Relaxed structures: Na2ZnSiTe4

In Na2ZnSiTe4, a fraction x of the Na atoms was replaced by Ag. Every composition used one cell of 8 atoms with 2 of these sites, and the atoms and the lattice relaxed.

Na2ZnSiTe4 (I-4), relaxed in LDA (GPAW):
{"group": "I-4", "cell": {"a": 7.084, "c": 9.688}, "sites": [["Na", "2a", 0, 0, 0], ["Na", "2d", 0, 0.5, 0.75], ["Si", "2c", 0, 0.5, 0.25], ["Te", "8g", 0.1901, 0.2632, 0.381], ["Zn", "2b", 0, 0, 0.5]]}

Na2ZnSiTe4 (I-4), relaxed in HSEsol (VASP):
{"group": "I-4", "cell": {"a": 7.143, "c": 9.98}, "sites": [["Na", "2a", 0, 0, 0], ["Na", "2d", 0, 0.5, 0.75], ["Si", "2c", 0, 0.5, 0.25], ["Te", "8g", 0.1868, 0.2664, 0.3795], ["Zn", "2b", 0, 0, 0.5]]}

NaAgZnSiTe4 (I-4), relaxed in r2SCAN (our DFT code):
{"group": "I-4", "cell": {"a": 6.733, "c": 11.091}, "sites": [["Ag", "2a", 0, 0, 0], ["Na", "2d", 0, 0.5, 0.75], ["Si", "2c", 0, 0.5, 0.25], ["Te", "8g", 0.2074, 0.2725, 0.3793], ["Zn", "2b", 0, 0, 0.5]]}

NaAgZnSiTe4 (I-4), relaxed in PBEsol (our DFT code):
{"group": "I-4", "cell": {"a": 6.661, "c": 11.028}, "sites": [["Ag", "2a", 0, 0, 0], ["Na", "2d", 0, 0.5, 0.75], ["Si", "2c", 0, 0.5, 0.25], ["Te", "8g", 0.2105, 0.2732, 0.3809], ["Zn", "2b", 0, 0, 0.5]]}

NaAgZnSiTe4 (I-4), relaxed in LDA (GPAW):
{"group": "I-4", "cell": {"a": 6.536, "c": 10.997}, "sites": [["Ag", "2a", 0, 0, 0], ["Na", "2d", 0, 0.5, 0.75], ["Si", "2c", 0, 0.5, 0.25], ["Te", "8g", 0.213, 0.2713, 0.381], ["Zn", "2b", 0, 0, 0.5]]}

NaAgZnSiTe4 (I-4), relaxed in HSEsol (VASP):
{"group": "I-4", "cell": {"a": 6.664, "c": 10.986}, "sites": [["Ag", "2a", 0, 0, 0], ["Na", "2d", 0, 0.5, 0.75], ["Si", "2c", 0, 0.5, 0.25], ["Te", "8g", 0.2084, 0.2738, 0.3797], ["Zn", "2b", 0, 0, 0.5]]}

Ag2ZnSiTe4 (I-4), relaxed in LDA (GPAW):
{"group": "I-4", "cell": {"a": 6.138, "c": 11.81}, "sites": [["Ag", "2a", 0, 0, 0], ["Ag", "2d", 0, 0.5, 0.75], ["Si", "2c", 0, 0.5, 0.25], ["Te", "8g", 0.2304, 0.2563, 0.374], ["Zn", "2b", 0, 0, 0.5]]}
